Relaxed structures: Li2Cd2PSb

In Li2Cd2PSb, every Sb atom was replaced by As or Bi. Each began in the structure of Li2Cd2PSb, and the atoms and the lattice relaxed within its symmetry.

Li2Cd2PAs (R3m), relaxed in PBEsol (VASP):
{"group": "R3m", "cell": {"a": 4.343, "c": 21.279}, "sites": [["As", "3a", 0, 0, 0.6181], ["Cd", "3a", 0, 0, 0.2404], ["Cd", "3a", 0, 0, 0.745], ["Li", "3a", 0, 0, 0.4913], ["Li", "3a", 0, 0, 0.9944], ["P", "3a", 0, 0, 0.1175]]}

Li2Cd2PAs (R3m), relaxed in LDA (SIESTA):
{"group": "R3m", "cell": {"a": 4.304, "c": 21.093}, "sites": [["As", "3a", 0, 0, 0.6182], ["Cd", "3a", 0, 0, 0.2402], ["Cd", "3a", 0, 0, 0.7453], ["Li", "3a", 0, 0, 0.4917], ["Li", "3a", 0, 0, 0.994], ["P", "3a", 0, 0, 0.1174]]}

Li2Cd2PBi (R3m), relaxed in PBEsol (VASP):
{"group": "R3m", "cell": {"a": 4.541, "c": 22.345}, "sites": [["Bi", "3a", 0, 0, 0.3818], ["Cd", "3a", 0, 0, 0.2503], ["Cd", "3a", 0, 0, 0.7666], ["Li", "3a", 0, 0, 0.5135], ["Li", "3a", 0, 0, 0.998], ["P", "3a", 0, 0, 0.8831]]}

Li2Cd2PBi (R3m), relaxed in LDA (SIESTA):
{"group": "R3m", "cell": {"a": 4.5, "c": 22.151}, "sites": [["Bi", "3a", 0, 0, 0.6184], ["Cd", "3a", 0, 0, 0.2332], ["Cd", "3a", 0, 0, 0.7502], ["Li", "3a", 0, 0, 0.0016], ["Li", "3a", 0, 0, 0.4866], ["P", "3a", 0, 0, 0.1168]]}

Li2Cd2PAs (R3m), held on the lattice of Li2Cd2PSb, relaxed in r2SCAN (VASP):
{"group": "R3m", "cell": {"a": 4.525, "c": 22.142}, "sites": [["As", "3a", 0, 0, 0.6178], ["Cd", "3a", 0, 0, 0.2407], ["Cd", "3a", 0, 0, 0.7446], ["Li", "3a", 0, 0, 0.4918], ["Li", "3a", 0, 0, 0.9944], ["P", "3a", 0, 0, 0.1176]]}

Li2Cd2PAs (R3m), held on the lattice of Li2Cd2PSb, relaxed in PBEsol (VASP):
{"group": "R3m", "cell": {"a": 4.486, "c": 21.977}, "sites": [["As", "3a", 0, 0, 0.6179], ["Cd", "3a", 0, 0, 0.2407], ["Cd", "3a", 0, 0, 0.7448], ["Li", "3a", 0, 0, 0.4911], ["Li", "3a", 0, 0, 0.9946], ["P", "3a", 0, 0, 0.1178]]}

Li2Cd2PAs (R3m), held on the lattice of Li2Cd2PSb, relaxed in LDA (SIESTA):
{"group": "R3m", "cell": {"a": 4.444, "c": 21.768}, "sites": [["As", "3a", 0, 0, 0.6179], ["Cd", "3a", 0, 0, 0.2405], ["Cd", "3a", 0, 0, 0.7449], ["Li", "3a", 0, 0, 0.4914], ["Li", "3a", 0, 0, 0.9943], ["P", "3a", 0, 0, 0.1177]]}
